Relaxed crystal structures

K4AuO (Cmcm), relaxed in optB86b-vdW:
{"group": "Cmcm", "cell": {"a": 5.143, "b": 22.13, "c": 7.372}, "sites": [["K", "4a", 0, 0, 0], ["K", "4c", 0, 0.4242, 0.25], ["K", "8f", 0, 0.1644, 0.0002], ["Au", "4c", 0, 0.5822, 0.25], ["O", "4c", 0, 0.9117, 0.25]]}

Na4AuO (Cmcm), relaxed in optB86b-vdW:
{"group": "Cmcm", "cell": {"a": 4.49, "b": 18.488, "c": 6.561}, "sites": [["Na", "4a", 0, 0, 0], ["Na", "4c", 0, 0.4219, 0.25], ["Na", "8f", 0, 0.1713, -0.0042], ["Au", "4c", 0, 0.5954, 0.25], ["O", "4c", 0, 0.9122, 0.25]]}

CsYCuTe3 (Cmcm), relaxed in optB86b-vdW:
{"group": "Cmcm", "cell": {"a": 4.175, "b": 17.298, "c": 11.26}, "sites": [["Y", "4a", 0, 0, 0], ["Cs", "4c", 0, 0.743, 0.25], ["Cu", "4c", 0, 0.4665, 0.25], ["Te", "4c", 0, 0.062, 0.25], ["Te", "8f", 0, 0.3777, 0.0615]]}

CsYAgTe3 (Cmcm), relaxed in optB86b-vdW:
{"group": "Cmcm", "cell": {"a": 4.244, "b": 17.369, "c": 11.346}, "sites": [["Y", "4a", 0, 0, 0], ["Cs", "4c", 0, 0.7516, 0.25], ["Ag", "4c", 0, 0.4628, 0.25], ["Te", "4c", 0, 0.0693, 0.25], ["Te", "8f", 0, 0.3755, 0.0451]]}

CsLiYTe3 (Cmcm), relaxed in optB86b-vdW:
{"group": "Cmcm", "cell": {"a": 4.352, "b": 16.309, "c": 11.724}, "sites": [["Y", "4a", 0, 0, 0], ["Cs", "4c", 0, 0.7407, 0.25], ["Li", "4c", 0, 0.4516, 0.25], ["Te", "4c", 0, 0.0525, 0.25], ["Te", "8f", 0, 0.371, 0.0447]]}

CsLaCuTe3 (Cmcm), relaxed in optB86b-vdW:
{"group": "Cmcm", "cell": {"a": 4.345, "b": 16.964, "c": 11.888}, "sites": [["La", "4a", 0, 0, 0], ["Cs", "4c", 0, 0.738, 0.25], ["Cu", "4c", 0, 0.4629, 0.25], ["Te", "4c", 0, 0.057, 0.25], ["Te", "8f", 0, 0.3714, 0.0707]]}

CsNdCuTe3 (Cmcm), relaxed in optB86b-vdW:
{"group": "Cmcm", "cell": {"a": 4.266, "b": 17.095, "c": 11.623}, "sites": [["Nd", "4a", 0, 0, 0], ["Cs", "4c", 0, 0.7394, 0.25], ["Cu", "4c", 0, 0.4643, 0.25], ["Te", "4c", 0, 0.0596, 0.25], ["Te", "8f", 0, 0.3732, 0.0671]]}

CsCuMgTe3 (Cmcm), relaxed in optB86b-vdW:
{"group": "Cmcm", "cell": {"a": 3.456, "b": 17.993, "c": 11.582}, "sites": [["Mg", "4a", 0, 0, 0], ["Cs", "4c", 0, 0.7334, 0.25], ["Cu", "4c", 0, 0.4326, 0.25], ["Te", "4c", 0, 0.0434, 0.25], ["Te", "8f", 0, 0.3698, 0.0472]]}

CsMgGaTe3 (Cmcm), relaxed in optB86b-vdW:
{"group": "Cmcm", "cell": {"a": 4.267, "b": 16.788, "c": 11.605}, "sites": [["Mg", "4a", 0, 0, 0], ["Cs", "4c", 0, 0.7479, 0.25], ["Ga", "4c", 0, 0.4571, 0.25], ["Te", "4c", 0, 0.0585, 0.25], ["Te", "8f", 0, 0.3821, 0.0528]]}

CsCuScTe3 (Cmcm), relaxed in optB86b-vdW:
{"group": "Cmcm", "cell": {"a": 4.032, "b": 17.391, "c": 10.845}, "sites": [["Sc", "4a", 0, 0, 0], ["Cs", "4c", 0, 0.7476, 0.25], ["Cu", "4c", 0, 0.4666, 0.25], ["Te", "4c", 0, 0.0629, 0.25], ["Te", "8f", 0, 0.3835, 0.0522]]}

CsPrCuTe3 (Cmcm), relaxed in optB86b-vdW:
{"group": "Cmcm", "cell": {"a": 4.291, "b": 17.034, "c": 11.717}, "sites": [["Pr", "4a", 0, 0, 0], ["Cs", "4c", 0, 0.7388, 0.25], ["Cu", "4c", 0, 0.4637, 0.25], ["Te", "4c", 0, 0.0589, 0.25], ["Te", "8f", 0, 0.3722, 0.0683]]}

CsNdCuTe3 (Cmcm), relaxed in r2SCAN+rVV10:
{"group": "Cmcm", "cell": {"a": 4.293, "b": 17.014, "c": 11.739}, "sites": [["Nd", "4a", 0, 0, 0], ["Cs", "4c", 0, 0.7381, 0.25], ["Cu", "4c", 0, 0.4629, 0.25], ["Te", "4c", 0, 0.0562, 0.25], ["Te", "8f", 0, 0.3737, 0.0686]]}

CsNdCuTe3 (P21/m), relaxed in optB86b-vdW:
{"group": "P2_1/m", "cell": {"a": 11.42, "b": 4.311, "c": 10.565, "beta": 122.87}, "sites": [["Cs", "2e", 0.7287, 0.75, 0.4742], ["Nd", "2e", 0.1853, 0.75, 0.0473], ["Cu", "2e", 0.4133, 0.25, 0.017], ["Te", "2e", 0.687, 0.25, 0.1543], ["Te", "2e", 0.011, 0.75, 0.1969], ["Te", "2e", 0.4017, 0.25, 0.2578]]}

CsNdCuTe3 (R3m), relaxed in optB86b-vdW:
{"group": "R3m", "cell": {"a": 4.437, "c": 36.94}, "sites": [["Nd", "3a", 0, 0, 0], ["Cs", "3a", 0, 0, 0.2094], ["Cu", "3a", 0, 0, 0.4533], ["Te", "3a", 0, 0, 0.6172], ["Te", "3a", 0, 0, 0.3825], ["Te", "3a", 0, 0, 0.8008]]}

CsNdCuTe3 (Cmc21), relaxed in optB86b-vdW:
{"group": "Cmc2_1", "cell": {"a": 4.302, "b": 19.043, "c": 19.679}, "sites": [["Cs", "4a", 0, 0.0156, 0], ["Cs", "4a", 0, 0.2766, 0.0579], ["Nd", "4a", 0, 0.079, 0.2568], ["Nd", "4a", 0, 0.1644, 0.8163], ["Cu", "4a", 0, 0.2098, 0.3627], ["Cu", "4a", 0, 0.4769, 0.1853], ["Te", "4a", 0, 0.0926, 0.6646], ["Te", "4a", 0, 0.2476, 0.2362], ["Te", "4a", 0, 0.319, 0.4378], ["Te", "4a", 0, 0.3647, 0.881], ["Te", "4a", 0, 0.3958, 0.6417], ["Te", "4a", 0, 0.4692, 0.3221]]}
